Relaxed structures from a DFT study of the reaction GeH3SiH3(g) + H* → GeH3* + SiH4(g) (exchange with a surface group; the molecule's Ge atom gives one of its own H atoms to the leaving group, and takes the surface's) at a surface Ge atom next to Ge on H-covered Si(001)-2×1

They can include metastable forms, forms that only their symmetry keeps from distorting, and reference structures, such as a clean host or a free molecule. Many lattices were held, and may come from another functional. Learned potentials proposed many of the starting structures, and made any amorphous part.

A slab (3 Ge, 54 H and 111 Si atoms), relaxed in r2SCAN+rVV10 with the first 64 atoms held:
168
Lattice="15.3748 0 0 0 15.3748 0 0 0 27.5" pbc="T T F"
H 1.922 0.789 6
H 5.766 0.789 6
H 9.609 0.789 6
H 13.453 0.789 6
H 1.922 3.055 6
H 5.766 3.055 6
H 9.609 3.055 6
H 13.453 3.055 6
H 1.922 4.633 6
H 5.766 4.633 6
H 9.609 4.633 6
H 13.453 4.633 6
H 1.922 6.899 6
H 5.766 6.899 6
H 9.609 6.899 6
H 13.453 6.899 6
H 1.922 8.476 6
H 5.766 8.476 6
H 9.609 8.476 6
H 13.453 8.476 6
H 1.922 10.742 6
H 5.766 10.742 6
H 9.609 10.742 6
H 13.453 10.742 6
H 1.922 12.32 6
H 5.766 12.32 6
H 9.609 12.32 6
H 13.453 12.32 6
H 1.922 14.586 6
H 5.766 14.586 6
H 9.609 14.586 6
H 13.453 14.586 6
Si 1.922 1.922 6.968
Si 5.766 1.922 6.968
Si 9.609 1.922 6.968
Si 13.453 1.922 6.968
Si 1.922 5.766 6.968
Si 5.766 5.766 6.968
Si 9.609 5.766 6.968
Si 13.453 5.766 6.968
Si 1.922 9.609 6.968
Si 5.766 9.609 6.968
Si 9.609 9.609 6.968
Si 13.453 9.609 6.968
Si 1.922 13.453 6.968
Si 5.766 13.453 6.968
Si 9.609 13.453 6.968
Si 13.453 13.453 6.968
Si 0 1.922 8.327
Si 3.844 1.922 8.327
Si 7.687 1.922 8.327
Si 11.531 1.922 8.327
Si 0 5.766 8.327
Si 3.844 5.766 8.327
Si 7.687 5.766 8.327
Si 11.531 5.766 8.327
Si 0 9.609 8.327
Si 3.844 9.609 8.327
Si 7.687 9.609 8.327
Si 11.531 9.609 8.327
Si 0 13.453 8.327
Si 3.844 13.453 8.327
Si 7.687 13.453 8.327
Si 11.531 13.453 8.327
Si 3.877 0 9.682
Si 7.653 -0.001 9.68
Si 11.565 0 9.68
Si 15.343 0 9.681
Si 3.876 3.843 9.682
Si 7.657 3.845 9.684
Si 11.564 3.844 9.684
Si 15.343 3.844 9.682
Si 3.878 7.687 9.685
Si 7.658 7.687 9.686
Si 11.563 7.687 9.687
Si 15.341 7.687 9.684
Si 3.876 11.532 9.681
Si 7.654 11.532 9.681
Si 11.564 11.531 9.682
Si 15.343 11.532 9.681
Si 9.608 15.372 10.947
Si 1.922 0 10.954
Si 1.922 3.844 10.956
Si 9.61 3.848 10.959
Si 1.922 7.686 10.956
Si 9.61 7.685 10.966
Si 1.922 11.531 10.954
Si 9.608 11.531 10.954
Si 5.765 0 11.121
Si 13.455 -0.001 11.12
Si 5.765 3.842 11.12
Si 13.455 3.844 11.122
Si 5.769 7.687 11.126
Si 13.452 7.686 11.127
Si 5.765 11.534 11.119
Si 13.455 11.533 11.119
Si 1.923 1.921 12.268
Si 9.606 1.917 12.259
Si 1.92 5.764 12.273
Si 9.614 5.764 12.288
Si 1.922 9.61 12.268
Si 9.606 9.613 12.273
Si 1.922 13.453 12.268
Si 9.609 13.454 12.265
Si 5.766 1.921 12.522
Si 13.457 1.919 12.518
Si 5.766 5.76 12.524
Si 13.457 5.762 12.53
Si 5.764 9.615 12.52
Si 13.457 9.614 12.521
Si 5.766 13.454 12.522
Si 13.454 13.453 12.522
Si 11.421 1.911 13.743
Si 0.111 1.92 13.761
Si 3.735 1.921 13.76
Si 7.799 1.916 13.758
Si 7.792 5.738 13.768
Si 11.434 5.743 13.777
Si 0.111 5.764 13.772
Si 3.736 5.763 13.761
Si 0.112 9.61 13.763
Si 3.735 9.611 13.759
Si 7.789 9.636 13.761
Si 11.426 9.64 13.751
Si 0.11 13.452 13.762
Si 3.734 13.453 13.761
Si 7.798 13.459 13.759
Si 11.422 13.46 13.757
Si 0.719 -0.001 14.979
Si 3.126 0 14.979
Si 8.408 0 14.979
Si 10.815 0.002 14.975
Si 0.722 3.839 14.984
Si 3.129 3.841 14.98
Si 8.411 3.825 14.988
Si 10.818 3.816 14.973
Si 0.727 7.689 14.98
Si 3.133 7.688 14.976
Ge 8.359 7.69 15.029
Ge 10.847 7.701 15.02
Si 0.719 11.531 14.98
Si 3.126 11.531 14.979
Si 8.406 11.547 14.983
Si 10.814 11.546 14.981
H 0.185 0 16.373
H 3.661 0 16.373
H 7.873 0 16.372
H 11.356 0.006 16.366
H 0.193 3.828 16.379
H 3.666 3.84 16.372
H 7.879 3.819 16.383
H 11.371 3.767 16.356
H 0.21 7.698 16.38
H 3.666 7.691 16.37
H 0.185 11.531 16.374
H 3.662 11.531 16.373
H 7.871 11.546 16.376
H 11.353 11.542 16.373
H 13.41 5.712 16.497
H 7.806 7.694 16.463
H 11.397 7.748 16.454
H 10.043 5.756 17.845
Si 13.285 6.07 17.934
H 13.44 7.537 18.081
H 14.372 5.398 18.689
Ge 11.185 5.398 18.797
H 11.14 3.892 19.041
H 10.925 6.102 20.129

A slab (3 Ge, 54 H and 111 Si atoms), relaxed in r2SCAN+rVV10 with the first 64 atoms held:
168
Lattice="15.3748 0 0 0 15.3748 0 0 0 27.5" pbc="T T F"
H 1.922 0.789 6
H 5.766 0.789 6
H 9.609 0.789 6
H 13.453 0.789 6
H 1.922 3.055 6
H 5.766 3.055 6
H 9.609 3.055 6
H 13.453 3.055 6
H 1.922 4.633 6
H 5.766 4.633 6
H 9.609 4.633 6
H 13.453 4.633 6
H 1.922 6.899 6
H 5.766 6.899 6
H 9.609 6.899 6
H 13.453 6.899 6
H 1.922 8.476 6
H 5.766 8.476 6
H 9.609 8.476 6
H 13.453 8.476 6
H 1.922 10.742 6
H 5.766 10.742 6
H 9.609 10.742 6
H 13.453 10.742 6
H 1.922 12.32 6
H 5.766 12.32 6
H 9.609 12.32 6
H 13.453 12.32 6
H 1.922 14.586 6
H 5.766 14.586 6
H 9.609 14.586 6
H 13.453 14.586 6
Si 1.922 1.922 6.968
Si 5.766 1.922 6.968
Si 9.609 1.922 6.968
Si 13.453 1.922 6.968
Si 1.922 5.766 6.968
Si 5.766 5.766 6.968
Si 9.609 5.766 6.968
Si 13.453 5.766 6.968
Si 1.922 9.609 6.968
Si 5.766 9.609 6.968
Si 9.609 9.609 6.968
Si 13.453 9.609 6.968
Si 1.922 13.453 6.968
Si 5.766 13.453 6.968
Si 9.609 13.453 6.968
Si 13.453 13.453 6.968
Si 0 1.922 8.327
Si 3.844 1.922 8.327
Si 7.687 1.922 8.327
Si 11.531 1.922 8.327
Si 0 5.766 8.327
Si 3.844 5.766 8.327
Si 7.687 5.766 8.327
Si 11.531 5.766 8.327
Si 0 9.609 8.327
Si 3.844 9.609 8.327
Si 7.687 9.609 8.327
Si 11.531 9.609 8.327
Si 0 13.453 8.327
Si 3.844 13.453 8.327
Si 7.687 13.453 8.327
Si 11.531 13.453 8.327
Si 3.876 0 9.682
Si 7.655 0 9.681
Si 11.566 0 9.681
Si 15.343 0 9.682
Si 3.876 3.843 9.681
Si 7.656 3.843 9.682
Si 11.564 3.843 9.682
Si 15.343 3.843 9.681
Si 3.878 7.687 9.684
Si 7.658 7.687 9.686
Si 11.562 7.687 9.686
Si 15.341 7.687 9.684
Si 3.875 11.532 9.681
Si 7.655 11.531 9.682
Si 11.564 11.531 9.682
Si 15.343 11.532 9.681
Si 1.922 0 10.955
Si 9.611 -0.001 10.951
Si 1.922 3.843 10.954
Si 9.61 3.843 10.955
Si 1.922 7.687 10.955
Si 9.61 7.687 10.965
Si 1.922 11.531 10.954
Si 9.61 11.531 10.955
Si 5.766 -0.001 11.121
Si 13.455 0 11.123
Si 5.764 3.84 11.118
Si 13.455 3.842 11.121
Si 5.768 7.687 11.124
Si 13.451 7.687 11.127
Si 5.764 11.534 11.118
Si 13.455 11.532 11.121
Si 1.924 1.922 12.268
Si 9.611 1.92 12.265
Si 1.922 5.765 12.268
Si 9.61 5.76 12.276
Si 1.922 9.609 12.268
Si 9.611 9.613 12.276
Si 1.923 13.452 12.269
Si 9.611 13.454 12.266
Si 5.767 1.92 12.521
Si 13.456 1.921 12.524
Si 5.762 5.759 12.518
Si 13.456 5.761 12.524
Si 5.762 9.615 12.518
Si 13.455 9.613 12.524
Si 5.766 13.453 12.521
Si 13.455 13.453 12.524
Si 0.112 1.922 13.763
Si 3.736 1.922 13.761
Si 7.799 1.916 13.757
Si 11.422 1.916 13.758
Si 7.789 5.734 13.755
Si 11.426 5.738 13.763
Si 0.112 5.764 13.763
Si 3.735 5.765 13.76
Si 0.111 9.609 13.762
Si 3.734 9.61 13.761
Si 7.789 9.64 13.755
Si 11.426 9.636 13.765
Si 0.111 13.452 13.763
Si 3.736 13.453 13.761
Si 7.798 13.458 13.758
Si 11.422 13.457 13.76
Si 0.721 0 14.98
Si 3.128 0 14.979
Si 8.407 0 14.977
Si 10.814 0 14.978
Si 0.723 3.843 14.981
Si 3.13 3.843 14.98
Si 8.404 3.827 14.985
Si 10.812 3.827 14.987
Si 0.721 7.687 14.98
Si 3.129 7.687 14.979
Ge 8.35 7.686 15.009
Ge 10.844 7.687 15.022
Si 0.719 11.53 14.981
Si 3.127 11.531 14.98
Si 8.404 11.547 14.986
Si 10.812 11.547 14.989
H 0.188 0 16.374
H 3.663 0 16.372
H 7.87 -0.001 16.37
H 11.349 0 16.372
H 0.188 3.843 16.375
H 3.667 3.846 16.373
H 7.859 3.822 16.375
H 11.354 3.822 16.377
H 0.186 7.687 16.374
H 3.664 7.687 16.372
H 7.759 7.689 16.428
H 11.418 7.684 16.449
H 0.183 11.528 16.374
H 3.662 11.531 16.373
H 7.859 11.549 16.375
H 11.351 11.551 16.381
H 9.656 5.767 17.63
H 9.455 9.496 17.655
H 7.628 6.438 18.877
Ge 9.153 6.523 18.861
Si 9.889 8.774 18.878
H 11.369 8.83 18.964
H 9.679 5.802 20.103
H 9.316 9.459 20.064

A slab (3 Ge, 50 H and 110 Si atoms), relaxed in r2SCAN+rVV10 with the first 64 atoms held:
163
Lattice="15.3748 0 0 0 15.3748 0 0 0 27.5" pbc="T T F"
H 1.922 0.789 6
H 5.766 0.789 6
H 9.609 0.789 6
H 13.453 0.789 6
H 1.922 3.055 6
H 5.766 3.055 6
H 9.609 3.055 6
H 13.453 3.055 6
H 1.922 4.633 6
H 5.766 4.633 6
H 9.609 4.633 6
H 13.453 4.633 6
H 1.922 6.899 6
H 5.766 6.899 6
H 9.609 6.899 6
H 13.453 6.899 6
H 1.922 8.476 6
H 5.766 8.476 6
H 9.609 8.476 6
H 13.453 8.476 6
H 1.922 10.742 6
H 5.766 10.742 6
H 9.609 10.742 6
H 13.453 10.742 6
H 1.922 12.32 6
H 5.766 12.32 6
H 9.609 12.32 6
H 13.453 12.32 6
H 1.922 14.586 6
H 5.766 14.586 6
H 9.609 14.586 6
H 13.453 14.586 6
Si 1.922 1.922 6.968
Si 5.766 1.922 6.968
Si 9.609 1.922 6.968
Si 13.453 1.922 6.968
Si 1.922 5.766 6.968
Si 5.766 5.766 6.968
Si 9.609 5.766 6.968
Si 13.453 5.766 6.968
Si 1.922 9.609 6.968
Si 5.766 9.609 6.968
Si 9.609 9.609 6.968
Si 13.453 9.609 6.968
Si 1.922 13.453 6.968
Si 5.766 13.453 6.968
Si 9.609 13.453 6.968
Si 13.453 13.453 6.968
Si 0 1.922 8.327
Si 3.844 1.922 8.327
Si 7.687 1.922 8.327
Si 11.531 1.922 8.327
Si 0 5.766 8.327
Si 3.844 5.766 8.327
Si 7.687 5.766 8.327
Si 11.531 5.766 8.327
Si 0 9.609 8.327
Si 3.844 9.609 8.327
Si 7.687 9.609 8.327
Si 11.531 9.609 8.327
Si 0 13.453 8.327
Si 3.844 13.453 8.327
Si 7.687 13.453 8.327
Si 11.531 13.453 8.327
Si 3.876 0 9.682
Si 7.654 0 9.681
Si 11.564 0 9.681
Si 15.342 0 9.682
Si 3.876 3.843 9.681
Si 7.655 3.844 9.683
Si 11.562 3.844 9.683
Si 15.343 3.843 9.681
Si 3.877 7.687 9.684
Si 7.656 7.687 9.685
Si 11.562 7.687 9.685
Si 15.34 7.687 9.684
Si 3.876 11.532 9.681
Si 7.656 11.531 9.683
Si 11.564 11.531 9.682
Si 15.343 11.532 9.681
Si 1.922 -0.001 10.955
Si 9.609 0 10.952
Si 1.922 3.844 10.954
Si 9.608 3.845 10.958
Si 1.921 7.687 10.955
Si 9.609 7.687 10.963
Si 1.922 11.531 10.954
Si 9.61 11.531 10.955
Si 5.765 0 11.121
Si 13.453 0 11.122
Si 5.764 3.842 11.121
Si 13.454 3.841 11.119
Si 5.767 7.687 11.126
Si 13.45 7.687 11.126
Si 5.765 11.532 11.121
Si 13.454 11.534 11.119
Si 1.921 1.922 12.267
Si 9.609 1.921 12.267
Si 1.921 5.765 12.268
Si 9.607 5.764 12.279
Si 1.922 9.609 12.269
Si 9.61 9.611 12.275
Si 1.922 13.452 12.269
Si 9.609 13.454 12.266
Si 5.765 1.921 12.522
Si 13.453 1.921 12.523
Si 5.763 5.761 12.523
Si 13.454 5.759 12.521
Si 5.763 9.613 12.523
Si 13.455 9.615 12.52
Si 5.764 13.453 12.522
Si 13.453 13.453 12.522
Si 0.11 1.921 13.761
Si 3.733 1.921 13.76
Si 7.796 1.916 13.758
Si 11.421 1.916 13.76
Si 7.79 5.744 13.765
Si 11.427 5.737 13.761
Si 0.109 5.763 13.76
Si 3.732 5.764 13.762
Si 0.109 9.61 13.76
Si 3.734 9.609 13.764
Si 7.793 9.632 13.757
Si 11.427 9.636 13.759
Si 0.11 13.452 13.761
Si 3.734 13.452 13.762
Si 7.796 13.458 13.758
Si 11.421 13.458 13.758
Si 0.718 -0.001 14.979
Si 3.125 -0.001 14.979
Si 8.405 0 14.979
Si 10.812 -0.001 14.979
Si 0.719 3.842 14.979
Si 3.126 3.842 14.98
Si 8.402 3.829 14.984
Si 10.81 3.828 14.985
Si 0.714 7.686 14.975
Si 3.121 7.686 14.979
Ge 8.354 7.691 15.045
Ge 10.85 7.687 15.018
Si 0.718 11.531 14.98
Si 3.125 11.531 14.981
Si 8.403 11.545 14.981
Si 10.812 11.545 14.984
H 0.183 -0.001 16.373
H 3.659 0 16.373
H 11.348 0 16.372
H 0.183 3.842 16.373
H 3.662 3.842 16.373
H 7.866 3.821 16.377
H 11.347 3.83 16.377
H 0.18 7.686 16.37
H 3.643 7.684 16.376
H 0.182 11.53 16.373
H 3.66 11.532 16.375
H 7.863 11.542 16.373
H 11.348 11.543 16.377
H 7.868 15.372 16.371
H 11.406 7.688 16.453
Ge 7.546 7.737 17.321
H 6.065 8.115 17.358
H 7.723 6.364 17.967
H 8.339 8.766 18.124
